Relaxed crystal structures

MnAl4C4 (P63/mmc), relaxed in r2SCAN:
{"group": "P6_3/mmc", "cell": {"a": 3.341, "c": 20.845}, "sites": [["Mn", "2c", "1/3", "2/3", 0.25], ["Al", "4e", 0, 0, 0.1541], ["Al", "4f", "1/3", "2/3", 0.0478], ["C", "2a", 0, 0, 0], ["C", "2b", 0, 0, 0.25], ["C", "4f", "1/3", "2/3", 0.1394]]}

CrAl15C12 (R3m), relaxed in PBEsol:
{"group": "R3m", "cell": {"a": 6.677, "c": 24.947}, "sites": [["Cr", "3a", 0, 0, 0.1313], ["Al", "9b", 0.5013, 0.4987, 0.1308], ["Al", "3a", 0, 0, 0.8712], ["Al", "9b", 0.5007, 0.4993, 0.8701], ["Al", "3a", 0, 0, 0.2933], ["Al", "9b", 0.4993, 0.5007, 0.2938], ["Al", "3a", 0, 0, 0.7061], ["Al", "9b", 0.5004, 0.4996, 0.7064], ["C", "3a", 0, 0, 0.0001], ["C", "9b", 0.5, 0.5, 0], ["C", "3a", 0, 0, 0.2155], ["C", "9b", 0.5001, 0.4999, 0.2167], ["C", "3a", 0, 0, 0.7831], ["C", "9b", 0.4994, 0.5006, 0.784]]}

FeAl15C12 (R3m), relaxed in r2SCAN:
{"group": "R3m", "cell": {"a": 6.683, "c": 24.969}, "sites": [["Fe", "3a", 0, 0, 0.1322], ["Al", "9b", 0.5007, 0.4993, 0.1302], ["Al", "3a", 0, 0, 0.8701], ["Al", "9b", 0.5003, 0.4997, 0.8695], ["Al", "3a", 0, 0, 0.2947], ["Al", "9b", 0.4997, 0.5003, 0.2935], ["Al", "3a", 0, 0, 0.7066], ["Al", "9b", 0.4987, 0.5013, 0.7068], ["C", "3a", 0, 0, -0.0004], ["C", "9b", 0.5003, 0.4997, 0.0002], ["C", "3a", 0, 0, 0.2176], ["C", "9b", 0.5, 0.5, 0.2167], ["C", "3a", 0, 0, 0.7833], ["C", "9b", 0.5017, 0.4983, 0.7834]]}

CrAl3C3 (R3m), relaxed in PBEsol:
{"group": "R3m", "cell": {"a": 3.291, "c": 25.167}, "sites": [["Cr", "3a", 0, 0, 0.132], ["Al", "3a", 0, 0, 0.8692], ["Al", "3a", 0, 0, 0.2918], ["Al", "3a", 0, 0, 0.7048], ["C", "3a", 0, 0, -0.0017], ["C", "3a", 0, 0, 0.2152], ["C", "3a", 0, 0, 0.7824]]}

VAl3C3 (R3m), relaxed in PBEsol:
{"group": "R3m", "cell": {"a": 3.34, "c": 24.819}, "sites": [["V", "3a", 0, 0, 0.1325], ["Al", "3a", 0, 0, 0.8722], ["Al", "3a", 0, 0, 0.2958], ["Al", "3a", 0, 0, 0.7088], ["C", "3a", 0, 0, 0.0036], ["C", "3a", 0, 0, 0.2183], ["C", "3a", 0, 0, 0.7868]]}

CrAl4C4 (P63/mmc), relaxed in r2SCAN:
{"group": "P6_3/mmc", "cell": {"a": 3.333, "c": 20.996}, "sites": [["Cr", "2c", "1/3", "2/3", 0.25], ["Al", "4e", 0, 0, 0.1531], ["Al", "4f", "1/3", "2/3", 0.0475], ["C", "2a", 0, 0, 0], ["C", "2b", 0, 0, 0.25], ["C", "4f", "1/3", "2/3", 0.1386]]}

MnAl3C3 (R3m), relaxed in r2SCAN:
{"group": "R3m", "cell": {"a": 3.307, "c": 25.408}, "sites": [["Mn", "3a", 0, 0, 0.132], ["Al", "3a", 0, 0, 0.8716], ["Al", "3a", 0, 0, 0.2949], ["Al", "3a", 0, 0, 0.707], ["C", "3a", 0, 0, 0.001], ["C", "3a", 0, 0, 0.2192], ["C", "3a", 0, 0, 0.7838]]}

FeAl3C3 (R3m), relaxed in r2SCAN:
{"group": "R3m", "cell": {"a": 3.299, "c": 25.301}, "sites": [["Fe", "3a", 0, 0, 0.133], ["Al", "3a", 0, 0, 0.8698], ["Al", "3a", 0, 0, 0.294], ["Al", "3a", 0, 0, 0.7064], ["C", "3a", 0, 0, -0.0002], ["C", "3a", 0, 0, 0.2179], ["C", "3a", 0, 0, 0.7825]]}

Mn2Al2C3 (R-3m), relaxed in PBEsol:
{"group": "R-3m", "cell": {"a": 3.215, "c": 24.46}, "sites": [["Mn", "6c", 0, 0, 0.1318], ["Al", "6c", 0, 0, 0.2913], ["C", "3a", 0, 0, 0], ["C", "6c", 0, 0, 0.2112]]}
